Relaxed surfaces of Y2O5C (Cmcm)

Miller indices refer to the conventional cell with roughly a = 3.8 Å, b = 6.8 Å, c = 15.1 Å. A slab's termination, or an adsorbate's site, needn't be the most stable one. Unless it was free, the lattice is the bulk crystal's, which may come from another functional.

A (111) slab (8 C, 40 O and 16 Y atoms), relaxed in r2SCAN+rVV10:
64
Lattice="3.8942 0 0 1.8084 15.4031 0 0 0 27.4729" pbc="T T F"
O 1.471 1.9 7.608
O 2.565 6.883 8.087
C 1.988 2.881 8.238
O 1.504 4.084 8.254
Y 4.475 7.983 8.328
O 1.987 13.767 8.329
O 4.611 10.497 8.386
Y 0.154 0.479 8.84
O 3.064 2.7 8.923
Y 3.965 12.997 9.135
C 1.68 10.422 9.243
Y 3.481 5.016 9.403
O 2.222 9.27 9.443
O 3.909 15.178 9.708
O 2.052 11.478 9.872
O 4.197 7.2 10.249
O 2.135 5.348 10.949
O 4.031 1.176 11.056
O 4.04 3.417 11.403
Y 2.238 7.527 11.394
O 4.064 12.949 11.386
C 0.661 2.262 11.543
O 2.675 9.856 12.012
Y 4.043 15.178 11.965
O 1.741 2.123 12.202
Y 2.146 12.179 12.319
C 3.766 9.698 12.641
O 4.274 8.52 12.701
Y 2.275 4.352 12.885
O 2.12 14.386 12.874
O 4.302 10.739 13.188
O 2.302 6.585 13.433
O 4.233 4.606 14.04
O 2.232 0.451 14.285
Y 4.259 6.839 14.587
O 2.329 12.207 14.599
C 2.768 1.492 14.832
O 2.261 2.671 14.772
Y 2.303 14.414 15.154
O 4.794 9.068 15.271
O 3.86 1.334 15.461
Y 4.3 11.416 15.508
C 1.979 8.928 15.93
Y 4.297 3.663 16.079
O 2.494 7.774 16.07
O 4.279 13.645 16.087
O 2.504 10.014 16.417
O 4.4 5.843 16.524
O 2.337 3.99 17.224
O 2.397 15.115 17.601
O 4.434 11.415 17.765
O 0.419 1.92 18.029
Y 3.054 6.175 18.07
C 0.96 0.768 18.23
Y 4.378 13.596 18.338
O 3.471 8.49 18.55
Y 2.487 10.711 18.633
O 1.924 0.693 19.087
Y 2.06 3.208 19.145
O 2.462 12.827 19.144
O 1.136 7.106 19.219
C 4.547 8.31 19.235
O 3.97 4.308 19.386
O 1.17 9.29 19.865

A (111) slab (12 C, 60 O and 24 Y atoms), relaxed in r2SCAN+rVV10 with the first 32 atoms held:
96
Lattice="3.8942 0 0 1.8084 15.4031 0 0 0 33.8983" pbc="T T F"
O 4.243 4.634 14.075
O 2.262 0.469 14.242
Y 4.256 6.851 14.567
O 2.292 12.214 14.634
O 2.262 2.693 14.729
C 2.791 1.519 14.769
Y 2.279 14.433 15.111
O 4.72 9.1 15.32
O 3.901 1.388 15.366
Y 4.256 11.458 15.574
C 1.936 8.97 15.916
O 2.464 7.795 15.957
Y 0.47 3.638 16.118
O 4.243 13.678 16.052
O 2.464 10.02 16.443
O 4.378 5.854 16.61
O 2.434 3.932 17.288
O 2.262 15.17 17.455
Y 2.447 6.149 17.78
O 4.378 11.511 17.847
O 0.454 1.991 17.941
C 0.982 0.817 17.982
Y 4.365 13.731 18.324
O 2.912 8.398 18.533
O 2.092 0.686 18.578
Y 2.447 10.756 18.787
C 4.021 8.268 19.129
O 4.55 7.093 19.17
Y 2.556 2.936 19.331
O 2.434 12.976 19.265
O 4.55 9.318 19.656
O 2.569 5.152 19.823
O 1.494 1.883 7.611
O 2.565 6.874 8.094
C 2.01 2.864 8.243
O 1.525 4.065 8.265
Y 4.477 7.963 8.33
O 1.993 13.741 8.332
O 4.61 10.476 8.397
Y 0.163 0.46 8.829
O 3.088 2.683 8.924
Y 3.969 12.973 9.142
C 1.675 10.402 9.26
Y 3.504 4.991 9.432
O 2.213 9.25 9.466
O 3.917 15.16 9.697
O 2.049 11.459 9.885
O 4.194 7.19 10.259
O 2.127 5.334 10.949
O 0.143 1.174 11.041
O 4.035 3.413 11.416
Y 2.236 7.522 11.385
O 4.063 12.927 11.392
C 0.666 2.258 11.535
Y 4.048 15.166 11.943
O 2.672 9.84 12.036
O 1.753 2.121 12.177
Y 2.14 12.162 12.342
O 4.28 8.517 12.731
C 3.761 9.694 12.672
O 2.126 14.377 12.845
Y 2.279 4.349 12.9
O 4.285 10.738 13.221
O 2.303 6.578 13.423
O 0.615 3.208 20.475
O 4.336 14.452 20.677
Y 0.639 5.438 20.998
O 2.6 10.813 21.053
C 3.051 0.093 21.227
O 2.532 1.269 21.168
Y 2.586 13.027 21.557
O 1.165 7.665 21.721
O 2.054 15.35 21.863
Y 4.573 10.023 21.955
C 2.252 7.528 22.363
Y 0.682 2.264 22.513
O 2.778 6.374 22.482
O 4.558 12.262 22.507
O 0.791 4.452 22.949
O 2.775 8.613 22.857
O 2.618 2.597 23.639
O 2.678 13.731 24.014
O 4.703 10.03 24.201
O 0.705 0.537 24.432
Y 3.308 4.796 24.467
C 3.051 14.787 24.639
Y 4.651 12.216 24.756
O 3.724 7.104 24.974
Y 2.755 9.326 25.07
O 4.01 14.713 25.501
Y 2.335 1.823 25.568
O 1.393 5.721 25.634
O 2.734 11.448 25.566
C 0.908 6.922 25.655
O 0.353 2.912 25.804
O 1.423 7.903 26.288
